Relaxed crystal structures

MgCdZn2S4 (I-4), relaxed in r2SCAN+rVV10:
{"group": "I-4", "cell": {"a": 5.583, "c": 10.997}, "sites": [["Mg", "2a", 0, 0, 0], ["Cd", "2c", 0, 0.5, 0.25], ["Zn", "2b", 0, 0, 0.5], ["Zn", "2d", 0, 0.5, 0.75], ["S", "8g", 0.2427, 0.2731, 0.8783]]}

LiMgCdAlS4 (Pc), relaxed in r2SCAN+rVV10:
{"group": "Pn", "cell": {"a": 7.869, "b": 6.832, "c": 6.409, "beta": 90.09}, "sites": [["Al", "2a", 0, 0.8279, 0.5], ["Cd", "2a", 0.0007, 0.1556, 0.0011], ["Li", "2a", 0.2476, 0.3319, 0.5015], ["Mg", "2a", 0.7523, 0.3317, 0.5017], ["S", "2a", -0.0026, 0.8122, 0.1486], ["S", "2a", 0.0022, 0.1433, 0.6037], ["S", "2a", 0.2693, 0.3303, 0.1245], ["S", "2a", 0.7319, 0.3311, 0.1202]]}

LiMg4Cd2AlTe8 (I-4m2), relaxed in r2SCAN+rVV10:
{"group": "I-4m2", "cell": {"a": 9.04, "c": 12.785}, "sites": [["Al", "2a", 0, 0, 0], ["Li", "2b", 0, 0, 0.5], ["Cd", "4f", 0, 0.5, 0.017], ["Mg", "8h", 0.2418, 0.7418, 0.25], ["Te", "8i", 0.2415, 0, 0.1199], ["Te", "8i", 0.2355, 0, 0.6243]]}

LiMgCdAlTe4 (I-4), relaxed in r2SCAN+rVV10:
{"group": "I-4", "cell": {"a": 6.316, "c": 12.665}, "sites": [["Mg", "2a", 0, 0, 0], ["Cd", "2c", 0, 0.5, 0.25], ["Li", "2b", 0, 0, 0.5], ["Al", "2d", 0, 0.5, 0.75], ["Te", "8g", 0.2396, 0.2695, 0.8743]]}

CdZn2BeTe4 (I-42m), relaxed in r2SCAN+rVV10:
{"group": "I-42m", "cell": {"a": 6.115, "c": 11.952}, "sites": [["Be", "2a", 0, 0, 0], ["Cd", "2b", 0, 0, 0.5], ["Zn", "4d", 0, 0.5, 0.25], ["Te", "8i", 0.2251, 0.2251, 0.1245]]}

CdBe3S4 (I-42m), relaxed in r2SCAN+rVV10:
{"group": "I-42m", "cell": {"a": 5.14, "c": 10.056}, "sites": [["Cd", "2a", 0, 0, 0], ["Be", "2b", 0, 0, 0.5], ["Be", "4d", 0, 0.5, 0.25], ["S", "8i", 0.2805, 0.2805, 0.1376]]}

CdZnBe2Te4 (I-4), relaxed in r2SCAN+rVV10:
{"group": "I-4", "cell": {"a": 6.004, "c": 11.728}, "sites": [["Cd", "2a", 0, 0, 0], ["Zn", "2c", 0, 0.5, 0.25], ["Be", "2b", 0, 0, 0.5], ["Be", "2d", 0, 0.5, 0.75], ["Te", "8g", 0.2613, 0.2879, 0.8703]]}

CdZn2BeS4 (I-42m), relaxed in r2SCAN+rVV10:
{"group": "I-42m", "cell": {"a": 5.416, "c": 10.422}, "sites": [["Be", "2a", 0, 0, 0], ["Cd", "2b", 0, 0, 0.5], ["Zn", "4d", 0, 0.5, 0.25], ["S", "8i", 0.2185, 0.2185, 0.1242]]}

CdZnBe2S4 (Pc), relaxed in r2SCAN+rVV10:
{"group": "Pn", "cell": {"a": 7.425, "b": 6.322, "c": 6.057, "beta": 89.92}, "sites": [["Cd", "2a", 0.625, 0.8385, 0], ["Zn", "2a", 0.8783, 0.3392, -0.0032], ["Be", "2a", 0.1268, 0.8184, -0.0035], ["Be", "2a", 0.3756, 0.3296, -0.0041], ["S", "2a", 0.1109, 0.7925, 0.3457], ["S", "2a", 0.405, 0.3251, 0.3447], ["S", "2a", 0.6419, 0.8536, 0.4137], ["S", "2a", 0.8478, 0.3566, 0.3798]]}

CdZn2Be2S5 (P21), relaxed in r2SCAN+rVV10:
{"group": "P2_1", "cell": {"a": 6.33, "b": 6.099, "c": 9.885, "beta": 108.75}, "sites": [["Zn", "2a", 0.3342, 0, 0.0058], ["Be", "2a", 0.9265, 0.0017, 0.2113], ["Be", "2a", 0.5279, -0.0035, 0.4001], ["Zn", "2a", 0.134, 0.0001, 0.5903], ["Cd", "2a", 0.7337, 0.0019, 0.7951], ["S", "2a", 0.3107, 0.3766, 0.9729], ["S", "2a", 0.8982, 0.3452, 0.203], ["S", "2a", 0.5405, 0.3446, 0.4278], ["S", "2a", 0.1574, 0.3827, 0.6097], ["S", "2a", 0.744, 0.4134, 0.7851]]}

CdZnBe3S5 (P21), relaxed in r2SCAN+rVV10:
{"group": "P2_1", "cell": {"a": 6.23, "b": 5.988, "c": 9.649, "beta": 108.87}, "sites": [["Be", "2a", 0.3372, -0.0038, 0.9958], ["Cd", "2a", 0.9304, 0.0029, 0.1969], ["Zn", "2a", 0.5384, 0.0009, 0.4023], ["Be", "2a", 0.1316, -0.0012, 0.6068], ["Be", "2a", 0.7182, 0, 0.8003], ["S", "2a", 0.3661, 0.3513, 0.0262], ["S", "2a", 0.9427, 0.4207, 0.1968], ["S", "2a", 0.5421, 0.3882, 0.3889], ["S", "2a", 0.1099, 0.3475, 0.5713], ["S", "2a", 0.7002, 0.3514, 0.8151]]}

CdZnBe3S5 (P21), relaxed in HSEsol:
{"group": "P2_1", "cell": {"a": 6.204, "b": 5.955, "c": 9.597, "beta": 108.87}, "sites": [["Be", "2a", 0.3369, -0.0038, 0.9953], ["Cd", "2a", 0.9308, 0.0023, 0.1967], ["Zn", "2a", 0.5387, 0.0006, 0.4022], ["Be", "2a", 0.1316, -0.0014, 0.607], ["Be", "2a", 0.7187, -0.0004, 0.8008], ["S", "2a", 0.3659, 0.3516, 0.0255], ["S", "2a", 0.9429, 0.4194, 0.1969], ["S", "2a", 0.542, 0.3891, 0.3882], ["S", "2a", 0.109, 0.3476, 0.5719], ["S", "2a", 0.7014, 0.3513, 0.8159]]}

CdZnBe3S5 (P1), relaxed in r2SCAN+rVV10:
{"group": "P1", "cell": {"a": 6.344, "b": 6.241, "c": 5.182, "alpha": 114.57, "beta": 114.12, "gamma": 80.95}, "sites": [["Cd", "1a", 0, 0, 0], ["Zn", "1a", 0.7865, 0.585, 0.1834], ["Be", "1a", 0.2078, 0.3936, 0.7943], ["Be", "1a", 0.3983, 0.7906, 0.5969], ["Be", "1a", 0.585, 0.2018, 0.391], ["S", "1a", 0.1227, 0.6617, 0.6199], ["S", "1a", 0.3348, 0.102, 0.5017], ["S", "1a", 0.4751, 0.4908, 0.2477], ["S", "1a", 0.6538, 0.9044, 0.0458], ["S", "1a", 0.8921, 0.3123, 0.7873]]}

CdZnBe3S5 (P1), relaxed in r2SCAN+rVV10:
{"group": "P1", "cell": {"a": 6.23, "b": 5.976, "c": 9.671, "alpha": 89.99, "beta": 108.92, "gamma": 90.01}, "sites": [["Be", "1a", 0.335, 0, 0.994], ["Cd", "1a", 0.931, 0.0094, 0.2002], ["Zn", "1a", 0.5386, 0.0073, 0.4008], ["Be", "1a", 0.1268, 0.0066, 0.6145], ["Be", "1a", 0.7298, 0.0056, 0.8079], ["Be", "1a", 0.6679, 0.5019, 0.0108], ["Zn", "1a", 0.0703, 0.5071, 0.8105], ["Cd", "1a", 0.4654, 0.5069, 0.6048], ["Be", "1a", 0.8682, 0.5065, 0.3994], ["Be", "1a", 0.2766, 0.5068, 0.1912], ["S", "1a", 0.3539, 0.3615, 0.0118], ["S", "1a", 0.9461, 0.4277, 0.2049], ["S", "1a", 0.5379, 0.3925, 0.3746], ["S", "1a", 0.0834, 0.3565, 0.5914], ["S", "1a", 0.7424, 0.3569, 0.8356], ["S", "1a", 0.6357, 0.8571, 0.9772], ["S", "1a", 0.0591, 0.8973, 0.8068], ["S", "1a", 0.4596, 0.9256, 0.6151], ["S", "1a", 0.8923, 0.8555, 0.4325], ["S", "1a", 0.2987, 0.8592, 0.1841]]}
